Relaxed structures: amorphous Si66Al28Ca6 oxide

A learned potential made each cell by melting and quenching, and DFT then relaxed it at 0 K.

A cell of the glass, with its volume free (Al10Ca2O65Si24), relaxed in r2SCAN+rVV10:
101
Lattice="11.1246 0 0 0 11.1246 0 0 0 11.1246" pbc="T T T"
O 9.923 6.039 0.216
O 4.957 10.912 0.2
Al 4.063 3.835 0.503
O 6.945 7.217 0.698
Si 0.396 0.589 0.856
Si 5.278 1.145 0.966
O 10.836 10.281 1.074
O 2.611 3.212 1.23
Si 5.573 7.832 1.171
O 9.45 8.075 1.445
O 10.626 1.79 1.479
O 5.364 4.264 1.503
O 1.806 0.649 1.646
O 6.67 1.413 1.666
O 8.213 10.399 1.653
Al 10.464 6.715 1.808
Si 9.57 9.607 1.814
Si 2.703 1.906 2.123
O 4.742 6.762 2.088
O 4.208 1.322 2.17
O 5.897 9.064 2.214
O 8.876 3.484 2.384
O 0.916 7.235 2.414
Al 7.562 0.433 2.727
Si 5.318 5.338 2.67
Si 9.945 2.407 2.822
O 9.525 6.097 3.177
Al 8.307 4.78 3.397
O 6.735 5.522 3.381
O 9.921 9.657 3.436
O 9.114 1.066 3.538
O 2.394 2.15 3.694
O 4.175 4.805 3.726
Si 6.49 9.023 3.7
O 11.007 2.934 3.936
Si 1.304 7.738 3.899
O 6.651 10.683 4.1
O 7.809 8.233 4.151
O 2.307 9.058 4.232
Al 9.416 7.416 4.428
Si 10.073 10.978 4.379
O 0.406 0.37 4.463
O 2.621 6.776 4.511
Si 1.31 2.851 4.707
O 5.303 8.467 4.679
Ca 2.486 0.129 4.839
Si 3.129 5.227 4.845
O 11.12 7.737 4.809
O 1.767 4.4 4.872
O 8.417 4.064 4.971
Al 3.634 8.227 5.089
O 9.284 10.705 5.734
O 8.827 6.535 5.82
Al 6.141 10.895 5.901
O 1.722 2.092 6.077
Si 8.695 4.968 6.244
O 3.927 5.34 6.246
O 4.382 10.91 6.183
Ca 6.731 7.343 6.267
O 7.121 9.572 6.642
O 6.829 1.145 6.687
O 3.815 7.886 6.769
O 10.004 4.414 7.015
Si 8.653 10.015 7.05
O 7.331 5.106 7.165
Si 3.913 6.441 7.474
O 9.545 8.74 7.459
Al 1.534 2.113 7.829
Al 3.957 0.146 7.874
O 10.959 2.078 8.041
Si 7.665 1.288 8.064
O 8.458 2.677 8.133
O 2.106 0.31 8.219
Si 9.949 3.286 8.194
O 5.403 6.344 8.161
O 8.625 11.111 8.236
O 4.286 1.795 8.359
O 2.657 6.152 8.41
O 2.068 3.548 8.62
Si 6.616 5.283 8.628
O 10.708 6.813 8.919
Si 10.209 8.376 8.915
O 4.624 10.035 8.876
O 5.929 3.877 9.042
O 0.345 9.434 9.075
O 6.661 1.344 9.345
Si 5.422 2.379 9.323
Si 2.392 4.892 9.425
O 10.123 4.17 9.541
Si 1.387 10.589 9.512
O 7.648 5.974 9.613
Si 10.754 5.575 9.988
O 9.046 8.46 10.003
O 3.716 4.809 10.304
O 0.692 0.66 10.384
O 1.164 5.346 10.399
Si 4.216 9.793 10.409
O 2.579 9.951 10.41
Al 8.341 7.089 10.841
O 4.894 2.329 10.93
O 4.633 8.386 11.088

A cell of the glass, with its volume free (Al10Ca2O65Si24), relaxed in r2SCAN+rVV10:
101
Lattice="11.4862 0 0 0 11.4862 0 0 0 11.4862" pbc="T T T"
O 4.227 7.468 0.043
O 1.89 6.077 0.121
Si 2.681 1.915 0.512
O 1.195 1.24 0.569
Ca 6.036 4.621 0.74
O 3.72 0.754 0.816
Si 3.16 6.634 0.964
O 1.716 10.129 1.043
Si 0.552 11.316 0.984
O 7.363 2.569 1.057
Al 3.538 10.593 1.178
O 5.339 10.335 1.321
O 4.106 5.5 1.639
O 2.798 2.914 1.78
O 2.598 7.687 2.004
O 11.352 11.31 2.429
Al 1.807 9.053 2.572
Al 7.879 2.156 2.722
O 8.668 0.548 2.832
O 6.637 5.383 2.952
O 3.086 10.264 2.993
Al 4.859 5.397 3.197
O 8.582 3.599 3.306
Si 2.984 2.717 3.368
Si 10.154 0.154 3.455
Ca 6.62 10.944 3.461
O 4.494 3.6 3.551
O 0.583 8.833 3.702
O 6.405 1.811 3.816
O 3.413 1.196 3.89
Si 7.757 4.764 4.033
O 1.75 3.304 4.118
O 4.2 6.52 4.19
O 10.688 1.411 4.27
O 10 10.279 4.367
Si 3.408 11.115 4.369
Si 5.617 2.97 4.685
Si 10.978 9.044 4.827
O 4.848 10.532 4.825
O 8.743 5.717 4.863
O 0.019 5.524 4.995
O 6.685 4.103 5.101
O 10.113 7.775 5.224
Al 0.864 4.051 5.44
Si 10.166 6.171 5.559
O 2.385 10.738 5.552
Al 3.977 7.062 5.727
O 7.161 10.565 5.705
Si 10.509 1.667 5.883
O 4.603 2.923 5.929
O 2.617 8.085 5.858
O 8.901 1.222 6.094
O 11.004 3.155 6.131
O 0.345 9.413 6.282
Al 5.641 9.814 6.294
O 5.432 7.959 6.393
O 2.264 4.255 6.487
Si 2.041 9.424 6.484
O 11.392 0.614 6.697
Si 8.206 11.348 6.704
Si 3.776 4.023 6.882
O 4.393 5.645 6.882
O 9.293 10.267 7.146
O 10.114 5.987 7.19
Al 10.959 10.596 7.372
Al 5.556 6.741 7.729
O 5.052 10.281 7.808
O 7.288 0.366 7.957
O 2.406 9.53 8.038
O 4.092 3.301 8.279
O 6.843 5.818 8.371
Si 10.302 5.611 8.739
Al 3.94 9.564 8.86
O 10.202 3.993 9.023
O 11.365 10.493 9.016
O 4.857 7.768 9.057
O 2.525 4.92 9.399
O 0.203 6.123 9.433
Si 7.574 0.547 9.516
O 9.092 6.317 9.583
O 11.059 1.54 9.704
Si 3.682 3.812 9.754
Si 7.601 5.745 9.779
O 7.706 2.113 9.859
O 8.967 11.336 9.895
Si 10.578 11.475 9.977
Si 10.817 3.052 10.214
Si 1.278 5.291 10.331
O 6.409 0.062 10.533
O 4.89 4.46 10.505
O 2.976 2.602 10.589
Si 5.493 7.647 10.585
O 4.077 10.123 10.588
O 7.76 4.427 10.728
O 0.557 3.91 10.836
O 6.387 8.972 10.826
O 6.644 6.544 10.85
Si 8.159 2.915 11.163
Si 5.617 10.339 11.191
O 9.74 2.866 11.438
O 10.857 10.966 11.48

A cell of the glass, with its volume free (Al10Ca2O65Si24), relaxed in r2SCAN+rVV10:
101
Lattice="11.3171 0 0 0 11.3171 0 0 0 11.3171" pbc="T T T"
O 4.155 7.263 0.046
O 6.799 7.311 0.127
Al 2.468 7.386 0.095
O 9.568 7.651 0.15
O 7.717 10.192 0.054
O 8.4 5.114 0.26
Al 7.925 8.544 0.506
Si 5.847 2.038 0.655
O 1.447 5.997 0.801
Si 8.512 3.643 0.89
Si 5.45 7.6 0.919
O 0.262 3.657 1.005
O 4.625 2.943 1.199
O 5.724 0.609 1.341
O 7.119 2.902 1.447
O 5.517 9.134 1.47
Al 0.037 0.129 1.588
O 10.934 9.736 1.613
Si 10.08 8.397 1.722
O 2.123 8.071 1.76
Si 1.166 6.821 2.198
O 8.555 8.548 2.16
Al 6.325 10.567 2.271
O 10.105 1.214 2.38
Al 10.744 2.951 2.357
O 9.166 3.756 2.388
O 5.272 6.785 2.378
O 10.942 7.202 2.412
O 1.438 0.765 2.486
Al 4.555 3.034 2.896
O 7.848 11.146 2.877
Ca 3.803 8.616 3.194
Al 7.49 3.226 3.376
O 7.026 4.909 3.377
O 1.765 5.979 3.407
Si 8.985 0.709 3.54
O 4.423 4.679 3.637
Si 5.69 5.74 3.557
Si 1.64 1.857 3.666
O 0.517 3.001 3.677
O 3.116 2.616 3.767
O 5.476 10.028 3.797
O 5.826 2.547 4.146
O 8.403 2.042 4.246
O 9.945 11.23 4.564
O 3.2 10.369 4.754
Si 1.841 6.07 5.011
O 5.699 6.599 4.953
O 1.648 1.139 5.107
Al 3.825 3.747 5.209
O 2.792 7.423 5.235
Si 4.843 10.341 5.24
O 0.332 6.183 5.576
O 2.579 4.842 5.729
Si 2.029 11.024 5.701
O 0.644 10.217 5.847
O 5.543 0.245 5.93
Al 5.793 1.974 5.981
Si 10.587 11.154 6.035
O 5.24 4.34 6.197
O 4.69 9.014 6.215
O 3.978 2.281 6.321
Si 5.641 5.873 6.43
Si 3.58 7.912 6.625
O 10.917 1.196 6.777
O 9.533 10.33 6.927
Si 11.188 5.465 6.976
O 9.59 5.399 7.121
O 8.89 7.844 7.136
O 2.786 11.263 7.112
O 0.441 4.005 7.157
O 4.388 6.619 7.234
O 6.993 6.011 7.278
Si 3.3 1.412 7.581
O 6.535 2.154 7.584
O 2.401 8.357 7.627
Si 8.482 6.405 7.726
Al 0.302 2.383 7.788
Si 9.565 9.088 7.911
O 2.059 2.279 8.068
O 0.761 6.35 8.07
Ca 2.547 4.538 8.2
O 11.098 8.762 8.354
Si 1.119 7.889 8.545
O 4.392 1.23 8.742
Si 6.01 1.393 8.91
O 6.67 11.239 9.122
O 8.614 9.375 9.178
O 10.866 2.48 9.314
O 8.635 6.416 9.333
O 9.107 0.556 9.746
Si 8.008 10.721 9.873
O 1.606 7.91 10.057
O 1.924 4.442 10.197
Si 10.183 1.57 10.414
O 6.175 2.149 10.386
O 10.791 5.468 10.56
Si 9.353 6.135 10.739
Si 0.764 4.688 11.216
O 11.222 0.75 11.311
O 9.228 2.583 11.291

A cell of the glass, with its volume free (Al10Ca3O64Si23), relaxed in r2SCAN+rVV10:
100
Lattice="11.0582 0 0 0 11.0582 0 0 0 11.0582" pbc="T T T"
O 5.408 10.024 0.199
O 0.286 5.829 0.327
Si 1.292 9.274 0.319
O 2.821 9.76 0.481
Si 3.009 2.562 0.702
Si 4.031 6.258 0.704
Si 1.476 4.833 0.816
Al 6.705 4.77 0.782
O 0.364 10.5 0.839
Al 6.992 10.19 0.904
O 7.681 6.116 1.021
Si 4.274 9.37 1.073
O 2.101 1.353 1.237
O 8.971 2.376 1.255
O 4.229 7.753 1.288
O 9.62 7.754 1.266
O 2.616 5.844 1.392
O 5.104 5.314 1.533
Si 10.974 6.955 1.464
O 1.11 8.103 1.479
O 7.209 8.684 1.693
Si 0.944 0.489 1.928
Si 8.135 7.385 1.896
O 3.743 3.169 1.987
O 6.514 3.579 2.088
O 0.962 3.953 2.063
O 6.603 0.287 2.27
O 10.863 1.336 2.68
Al 6.869 1.977 2.739
O 4.346 9.722 2.701
Si 9.623 2.383 2.751
Si 4.916 3.968 2.758
O 0.013 6.23 2.921
O 1.573 10.633 3.196
Si 0.346 4.682 3.388
Ca 2.674 8.235 3.387
O 10.068 3.749 3.546
O 8.298 7.067 3.47
Al 5.794 10.265 3.526
O 8.362 1.823 3.639
O 5.459 2.541 3.773
O 4.291 4.749 4.008
O 3.084 1.457 4.226
O 7.048 9.423 4.369
O 1.417 4.824 4.549
Si 2.04 0.302 4.599
O 5.399 0.313 4.819
Al 7.651 7.875 4.844
Si 4.569 1.697 4.867
Al 3.016 5.212 5.122
Ca 8.037 0.163 5.17
O 3.537 6.957 5.174
O 0.791 0.947 5.369
O 6.324 6.922 5.501
O 2.741 10.184 5.483
Si 4.864 7.257 6.123
O 10.091 10.213 6.133
O 9.441 1.616 6.293
O 4.35 2.413 6.268
O 8.661 8.065 6.34
O 4.765 8.858 6.374
Si 10.714 0.652 6.476
O 6.945 1.15 6.842
O 3.008 4.806 6.819
Si 3.6 9.851 6.871
Si 9.764 8.932 7.163
Al 3.316 3.206 7.419
O 4.41 0.03 7.535
Al 8.269 2.14 7.504
Ca 7.392 6.085 7.496
O 0.122 8.244 7.495
O 4.946 6.505 7.556
O 8.16 3.847 7.682
Si 5.873 0.584 7.949
O 2.534 9.255 7.901
O 0.204 0.779 7.963
O 10.722 3.465 8.154
O 2.096 2.405 8.314
O 9.375 5.984 8.383
Al 3.621 5.757 8.488
O 2.14 6.735 8.517
Si 1.443 8.153 8.457
O 9.166 9.673 8.498
Si 9.447 4.43 8.641
Si 0.57 2.209 8.738
O 4.249 3.966 8.749
O 6.737 10.492 8.712
O 5.79 1.877 8.885
O 8.652 1.302 9.109
Si 8.243 10.733 9.311
Si 5.128 3.04 9.763
O 0.955 8.713 9.928
O 9.104 3.932 10.141
O 4.135 6.124 10.203
O 0.075 1.961 10.262
O 6.261 3.935 10.42
Al 9.458 2.317 10.608
O 4.188 2.148 10.753
O 2.175 3.731 10.935
O 8.27 10.617 10.9
